Relaxed structures: Fm-3m Ni(111) on P6222 TaGe2(0001)

4 cells of Ni(111) on 1 of TaGe2(0001), with [1-10] along [11-20]; the film is strained by +0.9% and +0.9% in the plane and −0.9% along its normal. The learned potential PET-MAD placed the film on the substrate, for up to three pairs of terminations. DFT then relaxed up to 6 Å on each side of the interface, with the rest of the substrate held and the rest of the film rigid, and the same atoms of each slab alone.

The interface (Ge12Ni24Ta6), relaxed in r2SCAN+rVV10:
42
Lattice="4.9481 0 0 -2.474 4.2852 0 0 0 38.4" pbc="T T F"
Ge 3.684 0.716 7.532
Ge -1.198 3.585 7.53
Ta 1.244 2.143 7.786
Ge 1.22 0.669 9.869
Ta -1.236 2.143 9.87
Ge 1.258 3.618 9.868
Ta 2.474 0 12.098
Ge 0 1.402 12.098
Ge 2.474 2.883 12.098
Ge 3.725 0.702 14.326
Ta 1.236 2.14 14.33
Ge -1.262 3.59 14.345
Ge 1.169 0.707 16.585
Ta 3.708 2.128 16.582
Ge 1.245 3.599 16.553
Ta 2.463 0.003 18.753
Ge 2.428 2.87 18.794
Ge -0.054 1.445 18.985
Ni 1.194 0.719 20.939
Ni -0.051 2.871 20.946
Ni 3.655 0.722 20.957
Ni 2.432 2.856 21.044
Ni 2.427 0.006 22.949
Ni 4.904 0.01 22.982
Ni 1.185 2.145 22.984
Ni 3.672 2.146 22.992
Ni -0.043 1.431 24.963
Ni 2.431 1.429 24.956
Ni -1.278 3.576 24.957
Ni 1.191 3.576 24.951
Ni 1.204 0.712 26.95
Ni 3.678 0.712 26.95
Ni -0.033 2.855 26.95
Ni 2.441 2.855 26.95
Ni 1.204 2.141 28.934
Ni 3.678 2.141 28.934
Ni -0.033 4.283 28.934
Ni 2.441 4.283 28.934
Ni -0.033 1.426 30.918
Ni 2.441 1.426 30.918
Ni -1.27 3.569 30.918
Ni 1.204 3.569 30.918

The strained slab of Fm-3m Ni(111) alone (Ni24), relaxed in r2SCAN+rVV10:
24
Lattice="4.9481 0 0 -2.474 4.2852 0 0 0 23.04" pbc="T T F"
Ni 1.185 0.722 6.563
Ni 3.659 0.722 6.563
Ni -0.052 2.865 6.563
Ni 2.422 2.865 6.563
Ni 2.421 0.008 8.53
Ni 4.895 0.008 8.53
Ni 1.184 2.151 8.53
Ni 3.658 2.151 8.53
Ni -0.047 1.433 10.515
Ni 2.427 1.433 10.515
Ni -1.284 3.576 10.515
Ni 1.19 3.576 10.515
Ni 1.191 0.719 12.512
Ni 3.665 0.719 12.512
Ni -0.046 2.861 12.512
Ni 2.428 2.861 12.512
Ni 2.428 0.004 14.496
Ni 4.902 0.004 14.496
Ni 1.191 2.147 14.496
Ni 3.665 2.147 14.496
Ni -0.046 1.433 16.48
Ni 2.428 1.433 16.48
Ni -1.283 3.575 16.48
Ni 1.191 3.575 16.48
